Relaxed point defects in SnTi2O6 (Pnnm)

Each is one defect in a periodic cell, named by the atoms that it adds and removes. Nearby atoms may have rearranged, and its site needn't be the most stable one. Unless it was free, the lattice is the bulk crystal's, which may come from another functional.

One O vacancy (O83Sn14Ti28, charge +2), loosely relaxed in r2SCAN:
125
Lattice="0 -9.3121 -3.0334 0 4.6561 -9.1002 13.9766 -4.6561 3.0334" pbc="T T T"
O 1.024 -5.516 -10.667
O 5.502 -5.505 -10.614
O 0.97 -1.009 -10.622
Ti 2.542 -2.166 -10.404
O 10.76 -7.936 -9.104
O 3.243 -6.07 -9.12
O 7.948 -6.03 -9.092
Ti 4.634 -4.657 -9.093
Sn 0.026 -4.622 -9.117
O 6.005 -3.263 -9.097
O 1.524 -3.159 -9.085
O 1.457 1.469 -9.105
O 3.291 -1.368 -9.002
Ti 2.316 -7.026 -7.705
O 8.471 -8.442 -7.588
O 13.101 -8.316 -7.628
Sn 6.987 -6.994 -7.585
Ti 11.605 -6.942 -7.603
O 0.97 -5.6 -7.606
O 10.222 -5.596 -7.586
O 5.519 -5.503 -7.594
O 8.462 -3.794 -7.595
O 3.75 -3.729 -7.573
O 13.015 -3.736 -7.588
Ti 11.545 -2.414 -7.627
Sn 7.015 -2.309 -7.596
O 0.959 -0.957 -7.569
O 10.22 -0.944 -7.59
O 5.531 -0.848 -7.586
O 3.753 0.926 -7.587
Ti 2.429 2.362 -7.64
Ti 2.311 -2.363 -7.461
O 3.296 -6.025 -6.164
Ti 9.376 -9.308 -6.096
O 5.997 -7.925 -6.067
O 10.753 -7.923 -6.078
O 1.518 -7.811 -6.088
O 12.497 -6.136 -6.071
O 7.923 -6.036 -6.068
Ti 9.346 -4.685 -6.053
Sn 13.967 -4.679 -6.065
Ti 4.666 -4.56 -6.09
O 6.041 -3.255 -6.068
O 10.698 -3.294 -6.072
O 12.411 -1.562 -6.067
O 7.952 -1.375 -6.065
Sn 13.798 -0.176 -6.067
Ti 4.624 0.015 -6.057
Ti 9.367 -0.018 -6.083
O 6.02 1.387 -6.075
O 1.452 1.465 -6.113
O 1.467 -3.224 -6.032
O 3.248 -1.426 -6.045
Ti 2.541 -6.823 -4.765
O 10.237 -10.229 -4.553
O 8.471 -8.439 -4.556
O 13.03 -8.365 -4.552
Sn 6.985 -6.988 -4.551
Ti 11.585 -7.027 -4.562
O 12.992 -3.734 -4.551
O 3.733 0.904 -4.568
O 3.683 -8.39 -4.533
O 0.964 -5.675 -4.541
O 10.222 -5.598 -4.547
O 5.478 -5.541 -4.544
O 3.725 -3.76 -4.541
O 8.461 -3.799 -4.543
Ti 11.535 -2.416 -4.517
Ti 2.391 -2.281 -4.493
Sn 7.011 -2.322 -4.544
O 0.977 -0.933 -4.539
O 5.509 -0.868 -4.54
O 10.219 -0.943 -4.55
Ti 9.368 -9.306 -3.059
O 12.505 -1.461 -3.063
O 12.493 -10.785 -3.032
O 7.95 -10.676 -3.035
Sn 13.965 -9.354 -3.034
Ti 4.611 -9.267 -3.032
O 6.013 -7.932 -3.035
O 10.745 -7.913 -3.028
O 3.143 -6.168 -3.036
O 12.499 -6.128 -3.028
O 7.934 -6.037 -3.031
Sn 0.016 -4.677 -3.035
Ti 9.346 -4.693 -3.016
Sn 13.952 -4.665 -3.026
Ti 4.634 -4.645 -3.044
O 6.014 -3.278 -3.03
O 10.728 -3.265 -3.009
O 1.467 -3.188 -3.011
O 3.245 -1.422 -3.023
O 7.949 -1.367 -3.034
Sn 0.026 0.036 -3.021
Ti 4.634 0.006 -3.035
O 13.095 -12.973 -1.475
Sn 7.006 -11.619 -1.513
Ti 11.555 -11.643 -1.514
O 10.223 -10.249 -1.52
O 8.462 -8.45 -1.516
O 3.685 -8.386 -1.543
O 13.036 -8.372 -1.517
Sn 6.986 -6.99 -1.515
Ti 11.652 -6.972 -1.525
O 10.234 -5.581 -1.517
O 5.478 -5.544 -1.52
O 3.72 -3.768 -1.517
O 8.462 -3.787 -1.519
O 13.029 -3.692 -1.506
Ti 2.374 -2.36 -1.508
Sn 7.002 -2.304 -1.521
Ti 11.627 -2.301 -1.526
O 1.018 -0.864 -1.474
O 5.5 -0.849 -1.525
O 12.48 -10.754 -0.004
Ti 9.334 -9.314 -0.01
O 10.733 -7.923 -0.022
O 12.511 -6.119 0.026
O 7.946 -6.021 -0.017
Ti 9.373 -4.653 -0.006
Ti 4.697 -4.598 0.021
O 6.035 -3.252 -0.004
O 10.748 -3.262 0.006
O 3.281 -1.442 -0.011
O 8.471 -3.783 1.519

One Ti vacancy (O84Sn14Ti27, charge -4), loosely relaxed in r2SCAN:
125
Lattice="0 -9.3121 -3.0334 0 4.6561 -9.1002 13.9766 -4.6561 3.0334" pbc="T T T"
O 0.949 -5.591 -10.613
O 0.945 -0.96 -10.615
O 5.588 -5.605 -10.409
O 3.679 -3.629 -10.407
Ti 4.651 -4.693 -9.248
O 10.72 -7.89 -9.1
O 3.204 -6.052 -9.092
O 8.022 -6.079 -9.086
Sn 0.01 -4.636 -9.097
O 6.05 -3.28 -9.077
O 1.421 -3.152 -9.057
O 3.203 -1.335 -9.062
Sn 0.029 -0.009 -9.103
Ti 4.589 -0.004 -9.077
O 1.449 1.452 -9.101
O 8.48 -8.445 -7.574
O 12.996 -8.368 -7.589
Ti 2.365 -7.018 -7.621
Sn 6.974 -6.969 -7.582
Ti 11.611 -6.977 -7.585
O 0.936 -5.598 -7.596
O 10.255 -5.564 -7.568
O 8.471 -3.792 -7.583
O 12.991 -3.722 -7.587
Ti 11.619 -2.351 -7.578
Ti 2.391 -2.342 -7.574
Sn 6.973 -2.311 -7.59
O 0.936 -0.948 -7.565
O 5.512 -0.862 -7.603
O 3.761 0.947 -7.574
Sn 6.986 2.305 -7.58
Ti 2.443 2.385 -7.633
O 5.516 -5.524 -7.547
O 3.735 -3.686 -7.531
Ti 9.352 -9.322 -6.071
O 6.059 -7.942 -6.088
O 10.733 -7.896 -6.068
O 1.418 -7.822 -6.108
O 12.5 -6.122 -6.063
O 3.2 -6.003 -6.104
Sn 0.023 -4.664 -6.063
Ti 4.575 -4.665 -6.131
Ti 9.34 -4.664 -6.064
O 6.051 -3.28 -6.072
O 1.452 -3.182 -6.055
O 10.725 -3.231 -6.069
O 12.511 -1.46 -6.074
O 3.22 -1.388 -6.057
O 7.971 -1.383 -6.07
Sn 0.009 0.014 -6.068
Ti 9.366 -0.003 -6.065
O 1.437 1.47 -6.058
O 7.964 -6.048 -6.041
Ti 4.592 -0.003 -5.998
O 6.093 1.312 -6.049
O 3.679 -8.296 -4.76
O 8.493 -8.45 -4.562
Ti 2.447 -7.033 -4.561
O 0.939 -5.616 -4.556
O 10.253 -5.558 -4.552
O 5.494 -5.518 -4.565
O 8.485 -3.776 -4.563
O 12.985 -3.719 -4.561
Sn 6.968 -2.324 -4.55
O 5.504 -0.892 -4.578
O 10.26 -0.901 -4.567
O 3.743 0.949 -4.609
O 10.251 -10.223 -4.543
O 12.98 -8.376 -4.535
Sn 6.937 -7.006 -4.529
Ti 11.61 -6.993 -4.549
O 3.75 -3.713 -4.527
Ti 2.368 -2.344 -4.5
Ti 11.612 -2.337 -4.55
O 0.93 -0.953 -4.55
Ti 4.618 -4.669 -3.053
O 1.449 -3.195 -3.055
O 8.019 -1.421 -3.05
O 12.497 -10.776 -3.032
O 7.979 -10.706 -3.028
Sn 0.023 -9.303 -3.035
Ti 9.337 -9.318 -3.038
O 1.483 -7.855 -3.037
O 6.092 -7.933 -3.031
O 10.715 -7.886 -3.03
O 3.251 -6.056 -3.035
O 12.494 -6.118 -3.029
O 7.995 -6.005 -3.032
Sn 0.031 -4.669 -3.032
Ti 9.343 -4.681 -3.039
O 6.101 -3.355 -3.045
O 10.73 -3.218 -3.039
O 12.501 -1.454 -3.037
O 3.206 -1.403 -3.048
Sn 0.006 0.009 -3.036
Ti 4.658 -0.038 -2.884
O 5.583 -0.957 -1.722
Ti 11.609 -11.639 -1.528
O 10.255 -10.223 -1.519
O 8.492 -8.452 -1.501
O 12.985 -8.376 -1.514
Ti 2.441 -7.036 -1.531
Sn 6.939 -7.009 -1.533
Ti 11.617 -7.001 -1.518
O 10.254 -5.559 -1.514
O 5.499 -5.514 -1.498
O 8.492 -3.78 -1.505
O 3.753 -3.719 -1.537
O 12.972 -3.723 -1.52
Ti 2.441 -2.279 -1.452
Sn 6.993 -2.343 -1.518
Ti 11.598 -2.333 -1.526
O 0.948 -0.944 -1.524
O 12.493 -10.771 0.001
Ti 9.356 -9.325 -0.006
O 10.727 -7.896 0.004
O 12.497 -6.117 0.003
O 7.967 -6.048 -0.025
Ti 9.362 -4.684 -0.004
O 6.046 -3.288 -0.002
O 10.729 -3.239 0.004
O 3.184 -1.468 -0.001
O 10.245 -5.57 1.518
O 8.476 -3.799 1.508
O 12.996 -3.716 1.521

One Ti vacancy (O84Sn14Ti27, charge -3, atomic moments summing to 0.8 μB), loosely relaxed in r2SCAN:
125
Lattice="0 -9.3121 -3.0334 0 4.6561 -9.1002 13.9766 -4.6561 3.0334" pbc="T T T"
O 0.954 -5.589 -10.611
O 0.946 -0.954 -10.614
O 5.593 -5.596 -10.418
O 3.68 -3.629 -10.41
Ti 4.655 -4.694 -9.244
O 10.719 -7.889 -9.1
O 3.216 -6.05 -9.095
O 8.022 -6.077 -9.09
Sn 0.002 -4.641 -9.097
O 6.045 -3.274 -9.078
O 1.427 -3.155 -9.061
O 3.21 -1.337 -9.063
Sn 0.022 -0.007 -9.099
Ti 4.596 -0.002 -9.073
O 1.45 1.452 -9.102
O 8.474 -8.448 -7.572
O 12.999 -8.368 -7.589
Ti 2.361 -7.021 -7.625
Sn 6.98 -6.971 -7.591
Ti 11.608 -6.978 -7.586
O 0.947 -5.596 -7.595
O 10.253 -5.562 -7.569
O 8.467 -3.794 -7.584
O 12.994 -3.723 -7.588
Ti 11.618 -2.352 -7.58
Ti 2.39 -2.336 -7.569
Sn 6.979 -2.315 -7.577
O 0.942 -0.948 -7.566
O 5.513 -0.865 -7.604
O 3.758 0.945 -7.575
Sn 6.993 2.302 -7.579
Ti 2.44 2.387 -7.642
O 5.517 -5.524 -7.547
O 3.732 -3.689 -7.53
Ti 9.353 -9.321 -6.074
O 6.052 -7.934 -6.085
O 10.729 -7.895 -6.065
O 1.424 -7.823 -6.105
O 12.501 -6.122 -6.062
O 3.208 -6.006 -6.1
O 7.963 -6.046 -6.05
Sn 0.016 -4.662 -6.064
Ti 4.58 -4.664 -6.131
Ti 9.345 -4.66 -6.066
O 6.044 -3.282 -6.066
O 1.454 -3.181 -6.056
O 10.724 -3.231 -6.068
O 12.511 -1.463 -6.074
O 3.227 -1.388 -6.057
O 7.972 -1.382 -6.066
Sn 0.003 0.011 -6.068
Ti 9.371 -0.003 -6.066
O 6.081 1.319 -6.053
O 1.441 1.47 -6.059
Ti 4.595 -0.004 -6.001
O 3.679 -8.294 -4.758
O 8.475 -8.453 -4.556
Ti 2.438 -7.026 -4.558
Ti 11.607 -6.993 -4.551
O 0.943 -5.613 -4.559
O 10.249 -5.56 -4.551
O 5.496 -5.527 -4.553
O 8.478 -3.782 -4.56
O 12.987 -3.718 -4.557
Sn 6.974 -2.323 -4.552
Ti 11.61 -2.337 -4.55
O 5.507 -0.888 -4.577
O 10.259 -0.9 -4.564
O 3.739 0.95 -4.611
O 10.248 -10.221 -4.544
O 12.984 -8.375 -4.537
Sn 6.955 -6.997 -4.536
O 3.748 -3.717 -4.527
Ti 2.362 -2.344 -4.499
O 0.94 -0.948 -4.549
O 1.453 -3.195 -3.055
O 12.498 -10.777 -3.033
O 7.978 -10.707 -3.028
Sn 0.019 -9.307 -3.036
Ti 9.346 -9.322 -3.039
O 1.482 -7.853 -3.036
O 6.062 -7.942 -3.031
O 10.713 -7.887 -3.031
O 3.251 -6.056 -3.035
O 12.496 -6.12 -3.029
O 7.984 -6.017 -3.032
Sn 0.025 -4.668 -3.036
Ti 4.616 -4.658 -3.048
Ti 9.345 -4.682 -3.039
O 6.088 -3.346 -3.045
O 10.727 -3.222 -3.039
O 12.502 -1.457 -3.035
O 3.217 -1.403 -3.047
O 8.017 -1.421 -3.049
Ti 4.662 -0.04 -2.888
O 5.59 -0.95 -1.716
Ti 11.608 -11.64 -1.529
O 10.253 -10.221 -1.519
O 8.476 -8.456 -1.507
O 12.986 -8.376 -1.515
Ti 2.43 -7.028 -1.532
Sn 6.957 -7.002 -1.526
Ti 11.615 -7.002 -1.519
O 10.249 -5.562 -1.516
O 5.501 -5.526 -1.505
O 8.487 -3.789 -1.507
O 3.753 -3.722 -1.537
O 12.976 -3.721 -1.519
Sn 7.002 -2.347 -1.518
Ti 11.595 -2.334 -1.527
O 0.953 -0.941 -1.526
Ti 2.438 -2.277 -1.446
O 12.495 -10.773 0.002
Ti 9.359 -9.325 -0.006
O 10.723 -7.895 0.002
O 12.497 -6.119 0.001
O 7.966 -6.049 -0.015
Ti 9.367 -4.683 -0.002
Sn 13.975 -4.652 -0.003
O 6.045 -3.289 -0.004
O 10.729 -3.238 0.004
O 3.191 -1.465 -0.002
O 10.245 -5.57 1.519
O 8.475 -3.802 1.509
O 12.998 -3.714 1.521

One Sn vacancy (O84Sn13Ti28, charge -4), loosely relaxed in r2SCAN:
125
Lattice="0 -9.3121 -3.0334 0 4.6561 -9.1002 13.9766 -4.6561 3.0334" pbc="T T T"
O 1.041 -5.663 -10.584
O 3.741 -3.753 -10.619
Sn -0.001 -4.655 -9.233
O 10.684 -7.874 -9.106
O 3.287 -6.086 -9.072
O 7.956 -6.038 -9.107
Ti 4.617 -4.658 -9.093
O 6.024 -3.27 -9.105
O 1.478 -3.193 -9.11
O 3.25 -1.397 -9.078
Sn 0.01 0.002 -9.09
Ti 4.557 0.023 -9.099
O 1.516 1.406 -9.098
O 8.45 -8.449 -7.585
O 12.94 -8.302 -7.551
Ti 11.696 -7.076 -7.615
Ti 2.369 -6.962 -7.588
Sn 6.994 -6.976 -7.588
O 0.96 -5.598 -7.638
O 5.532 -5.51 -7.593
O 10.208 -5.549 -7.58
O 8.455 -3.784 -7.585
O 3.747 -3.731 -7.597
Ti 2.398 -2.315 -7.603
Sn 6.991 -2.331 -7.58
O 0.954 -0.961 -7.562
O 5.53 -0.874 -7.573
O 3.775 0.892 -7.568
Ti 2.276 2.411 -7.59
Ti 11.664 -2.269 -7.521
O 6.027 -7.925 -6.072
O 1.477 -7.849 -6.068
O 3.258 -6.053 -6.098
O 7.949 -6.039 -6.064
Ti 9.387 -4.663 -6.114
O 6.029 -3.275 -6.067
O 10.71 -3.267 -6.06
O 1.481 -3.199 -6.071
O 12.446 -1.507 -6.06
O 3.248 -1.411 -6.069
O 7.968 -1.383 -6.066
Ti 4.605 0.013 -6.105
Ti 9.372 0.015 -6.055
O 6.027 1.386 -6.064
Ti 9.364 -9.304 -6.039
O 10.691 -7.877 -6.04
O 12.476 -6.069 -6.041
Ti 4.602 -4.68 -6.031
Sn 0.003 -0.007 -6.021
O 1.502 1.42 -6.035
O 10.224 -10.219 -4.563
O 8.445 -8.45 -4.557
O 3.741 -8.411 -4.558
O 13.024 -8.355 -4.609
Ti 11.624 -6.984 -4.576
O 0.943 -5.61 -4.58
O 5.522 -5.528 -4.567
O 3.756 -3.744 -4.566
Sn 6.992 -2.328 -4.556
Ti 11.66 -2.281 -4.602
Ti 2.317 -7.032 -4.507
Sn 6.988 -6.985 -4.546
O 10.224 -5.568 -4.538
O 8.457 -3.785 -4.538
O 13.036 -3.701 -4.524
Ti 2.354 -2.329 -4.53
O 0.956 -0.957 -4.496
O 5.534 -0.863 -4.546
O 10.239 -0.902 -4.545
O 3.755 0.907 -4.54
O 12.478 -10.732 -3.07
Sn 13.975 -9.306 -3.086
Ti 9.378 -4.632 -3.074
O 1.504 -3.243 -3.064
O 3.288 -1.436 -3.064
Ti 4.615 -0.01 -3.065
O 7.951 -10.699 -3.039
Ti 4.605 -9.327 -3.049
Ti 9.373 -9.326 -2.999
O 6.011 -7.93 -3.037
O 10.731 -7.901 -3.036
O 1.533 -7.806 -3.045
O 12.499 -6.114 -3.032
O 3.268 -6.046 -3.044
O 7.952 -6.036 -3.037
Ti 4.591 -4.651 -2.992
O 6.029 -3.275 -3.04
O 10.722 -3.259 -3.007
O 12.502 -1.463 -3.036
O 7.952 -1.386 -3.032
Sn 0.002 0 -2.903
Ti 2.314 -7.043 -1.586
O 1.039 -1.012 -1.553
Ti 11.703 -11.724 -1.518
O 5.527 -10.172 -1.518
O 10.204 -10.205 -1.537
O 8.448 -8.439 -1.531
O 13.026 -8.352 -1.543
Sn 6.99 -6.981 -1.525
Ti 11.583 -6.997 -1.505
O 0.944 -5.618 -1.523
O 10.233 -5.581 -1.507
O 5.524 -5.529 -1.518
O 3.772 -3.764 -1.525
O 8.447 -3.802 -1.512
O 13.02 -3.715 -1.467
Sn 6.987 -2.337 -1.518
Ti 11.611 -2.348 -1.521
Ti 2.285 -2.235 -1.491
O 5.53 -0.864 -1.519
O 12.463 -10.719 -0.006
Ti 9.424 -9.335 -0.006
Sn 13.967 -9.315 -0.014
O 10.729 -7.915 -0.026
O 12.502 -6.12 0.005
O 7.954 -6.043 0
Ti 9.363 -4.654 -0.013
O 6.023 -3.274 0.003
O 10.691 -3.227 -0.031
O 3.295 -1.439 0.001
O 13.036 -8.351 1.518
O 10.238 -5.56 1.514
O 8.451 -3.798 1.515
O 12.939 -3.65 1.481
Sn 6.99 -2.329 1.516

One interstitial O atom (O85Sn14Ti28, charge -2), loosely relaxed in r2SCAN:
127
Lattice="0 -9.3121 -3.0334 0 4.6561 -9.1002 13.9766 -4.6561 3.0334" pbc="T T T"
O 0.975 -5.589 -10.61
O 5.493 -5.516 -10.601
Ti 2.49 -2.242 -10.509
O 10.717 -7.91 -9.098
O 3.224 -6.014 -9.075
O 7.954 -6.05 -9.113
Sn 0.023 -4.635 -9.101
Ti 4.469 -4.382 -9.093
O 6.18 -3.413 -9.098
O 1.474 -3.179 -9.093
O 3.924 -2.449 -9.096
O 2.665 -0.756 -9.087
Ti 4.525 -0.178 -9.1
Sn 0.105 -0.04 -9.1
O 1.441 1.528 -9.09
Ti 2.491 -2.245 -7.678
O 8.46 -8.447 -7.575
O 12.999 -8.369 -7.586
Sn 6.973 -6.968 -7.585
Ti 11.61 -6.991 -7.607
O 0.957 -5.61 -7.58
O 10.229 -5.588 -7.579
O 5.506 -5.508 -7.583
O 8.487 -3.792 -7.565
O 13.022 -3.722 -7.561
Sn 6.999 -2.34 -7.583
O 5.503 -0.887 -7.586
O 10.237 -0.921 -7.579
Sn 6.932 2.313 -7.588
Ti 2.421 -6.925 -7.547
O 0.85 -1.051 -7.514
O 3.779 0.963 -7.524
Ti 2.413 2.319 -7.537
O 3.624 -3.893 -7.376
Ti 9.349 -9.338 -6.137
O 6.019 -7.93 -6.074
O 10.725 -7.903 -6.061
O 1.464 -7.848 -6.055
O 12.488 -6.115 -6.071
O 7.95 -6.041 -6.057
Ti 4.675 -4.751 -6.083
Ti 9.356 -4.67 -6.104
Sn 0.017 -4.648 -6.068
O 6.04 -3.29 -6.064
O 10.731 -3.253 -6.058
O 12.502 -1.46 -6.065
O 3.249 -1.405 -6.096
O 7.952 -1.382 -6.064
Ti 9.372 -0.009 -6.119
O 1.483 1.46 -6.082
O 3.267 -6.137 -6.042
O 1.47 -3.184 -6.049
Ti 4.597 0.013 -6.031
O 6.043 1.355 -6.049
O 8.465 -8.458 -4.553
O 3.742 -8.411 -4.562
Ti 11.615 -6.983 -4.595
O 0.962 -5.608 -4.555
O 13.022 -3.721 -4.57
Ti 2.324 -2.385 -4.586
Ti 11.637 -2.36 -4.603
O 10.236 -0.924 -4.554
O 3.737 0.917 -4.561
O 10.238 -10.236 -4.55
O 13.007 -8.367 -4.548
Ti 2.343 -7.058 -4.492
Sn 6.977 -7.008 -4.545
O 5.517 -5.556 -4.514
O 10.236 -5.577 -4.539
O 8.473 -3.787 -4.546
O 3.746 -3.741 -4.52
Sn 6.979 -2.322 -4.544
O 0.96 -0.945 -4.545
O 5.506 -0.876 -4.548
Ti 9.347 -9.332 -3.088
Ti 9.358 -4.66 -3.07
Ti 4.569 -4.615 -3.061
O 1.458 -3.206 -3.053
O 12.498 -10.772 -3.029
O 7.935 -10.706 -3.031
Ti 4.666 -9.402 -2.997
Sn 0.021 -9.312 -3.027
O 6.04 -7.958 -3.018
O 10.725 -7.911 -3.035
O 1.468 -7.843 -3.034
O 3.253 -6.07 -2.994
O 12.464 -6.107 -3.012
O 7.957 -6.045 -3.035
Sn 13.969 -4.645 -3.018
O 6.051 -3.31 -3.046
O 10.738 -3.253 -3.029
O 12.509 -1.461 -3.036
O 3.231 -1.399 -3.038
O 7.959 -1.402 -3.018
Sn 0.007 -0.004 -3.029
Ti 4.568 -0.022 -2.997
O 3.615 -8.558 -1.71
Ti 11.611 -11.653 -1.552
Ti 11.583 -6.999 -1.565
O 0.859 -5.704 -1.579
O 3.761 -3.716 -1.569
Ti 11.611 -2.321 -1.561
O 5.53 -0.889 -1.562
O 10.226 -10.241 -1.517
O 8.495 -8.443 -1.526
O 12.994 -8.369 -1.523
Sn 6.999 -6.988 -1.511
O 10.226 -5.584 -1.505
O 5.508 -5.54 -1.49
O 8.468 -3.8 -1.513
O 13.005 -3.705 -1.504
Sn 6.965 -2.377 -1.506
Ti 2.405 -2.327 -1.5
O 0.968 -0.943 -1.518
O 12.461 -10.768 -0.019
Ti 9.352 -9.342 -0.049
Sn 13.959 -9.321 -0.01
O 10.733 -7.918 0.014
O 12.5 -6.126 0.011
O 7.959 -6.04 0.007
Ti 9.367 -4.659 -0.022
O 5.977 -3.303 0.003
O 10.725 -3.249 -0.005
O 3.285 -1.48 -0.043
Ti 11.632 -7.027 1.473
O 8.457 -3.79 1.513
O 13.001 -3.718 1.523

One interstitial O atom (O85Sn14Ti28, charge -1, atomic moments summing to 0.9 μB), loosely relaxed in r2SCAN:
127
Lattice="0 -9.3121 -3.0334 0 4.6561 -9.1002 13.9766 -4.6561 3.0334" pbc="T T T"
Sn 0.017 -4.662 -12.121
O 0.859 -1.026 -10.655
O 0.971 -5.61 -10.61
O 5.492 -5.53 -10.599
Ti 2.439 -2.252 -10.553
O 10.719 -7.914 -9.101
O 3.232 -6.04 -9.078
O 7.953 -6.048 -9.097
Sn 0.02 -4.648 -9.098
Ti 4.466 -4.45 -9.092
O 6.105 -3.369 -9.097
O 1.477 -3.183 -9.099
O 3.864 -2.287 -9.097
O 2.729 -0.79 -9.09
Ti 4.642 -0.075 -9.097
Sn 0.016 -0.025 -9.1
O 1.47 1.447 -9.092
O 8.461 -8.447 -7.578
O 13.004 -8.372 -7.581
Sn 6.978 -6.975 -7.568
Ti 11.601 -7.006 -7.624
O 0.964 -5.616 -7.58
O 10.229 -5.591 -7.578
O 5.502 -5.521 -7.589
O 8.476 -3.798 -7.57
O 13.011 -3.714 -7.577
Ti 2.443 -2.254 -7.635
Sn 6.998 -2.348 -7.574
O 5.535 -0.86 -7.588
O 10.232 -0.923 -7.58
Sn 6.958 2.329 -7.577
Ti 2.406 -6.948 -7.549
O 0.852 -1.03 -7.538
O 3.796 0.968 -7.531
Ti 2.398 2.3 -7.544
O 3.642 -3.893 -7.429
Ti 9.351 -9.332 -6.134
O 6.014 -7.939 -6.065
O 10.725 -7.911 -6.06
O 12.473 -6.119 -6.072
O 7.947 -6.039 -6.052
Sn 0.017 -4.654 -6.072
Ti 4.674 -4.748 -6.084
Ti 9.357 -4.674 -6.109
O 6.026 -3.292 -6.067
O 10.728 -3.255 -6.058
O 1.48 -3.184 -6.066
O 12.498 -1.463 -6.064
O 3.255 -1.408 -6.107
O 7.956 -1.384 -6.067
Ti 9.361 -0.009 -6.123
O 1.485 1.445 -6.076
O 1.472 -7.859 -6.048
O 3.263 -6.134 -6.044
Ti 4.609 0.02 -6.029
O 6.047 1.362 -6.048
O 3.74 -8.417 -4.552
Ti 11.607 -6.993 -4.594
O 0.966 -5.609 -4.554
O 13.009 -3.714 -4.553
Ti 2.336 -2.379 -4.572
Sn 6.982 -2.325 -4.558
Ti 11.618 -2.343 -4.601
O 10.234 -0.923 -4.552
O 3.74 0.909 -4.557
O 10.233 -10.238 -4.544
O 8.462 -8.46 -4.55
O 13.01 -8.366 -4.549
Ti 2.356 -7.045 -4.502
Sn 6.98 -7.009 -4.546
O 5.515 -5.553 -4.521
O 10.232 -5.581 -4.54
O 8.469 -3.79 -4.546
O 3.75 -3.744 -4.529
O 0.964 -0.956 -4.548
O 5.506 -0.878 -4.545
Ti 9.353 -9.33 -3.086
Ti 9.357 -4.664 -3.08
Ti 4.582 -4.608 -3.06
O 1.469 -3.213 -3.055
O 12.5 -10.773 -3.026
O 7.935 -10.703 -3.03
Ti 4.662 -9.396 -2.996
O 6.028 -7.957 -3.02
O 10.724 -7.911 -3.032
O 1.475 -7.845 -3.022
O 3.257 -6.069 -2.987
O 12.469 -6.111 -3.016
O 7.955 -6.049 -3.035
Sn 13.966 -4.649 -3.014
O 6.052 -3.299 -3.044
O 10.731 -3.252 -3.024
O 12.505 -1.459 -3.03
O 3.23 -1.408 -3.036
O 7.958 -1.396 -3.032
Sn 0.005 -0.013 -3.035
Ti 4.581 -0.02 -2.997
O 3.635 -8.554 -1.657
Ti 11.615 -11.656 -1.562
Ti 11.59 -6.994 -1.567
O 3.782 -3.704 -1.561
Ti 11.61 -2.325 -1.565
O 10.227 -10.243 -1.516
O 8.479 -8.452 -1.517
O 13.004 -8.367 -1.525
Sn 6.998 -6.997 -1.517
O 10.226 -5.585 -1.506
O 5.537 -5.513 -1.492
O 8.462 -3.802 -1.51
O 13.008 -3.705 -1.502
Sn 6.99 -2.356 -1.518
Ti 2.405 -2.331 -1.501
O 0.961 -0.96 -1.513
O 5.523 -0.897 -1.546
O 12.467 -10.774 -0.014
Ti 9.36 -9.341 -0.048
Sn 13.959 -9.322 -0.01
O 10.727 -7.917 0.01
O 7.956 -6.052 0.007
O 12.495 -6.124 0.009
Ti 9.368 -4.662 -0.034
O 5.997 -3.285 0.001
O 10.726 -3.255 -0.001
O 3.263 -1.475 -0.032
Ti 11.613 -7.013 1.469
O 8.452 -3.791 1.513
O 13.014 -3.72 1.524
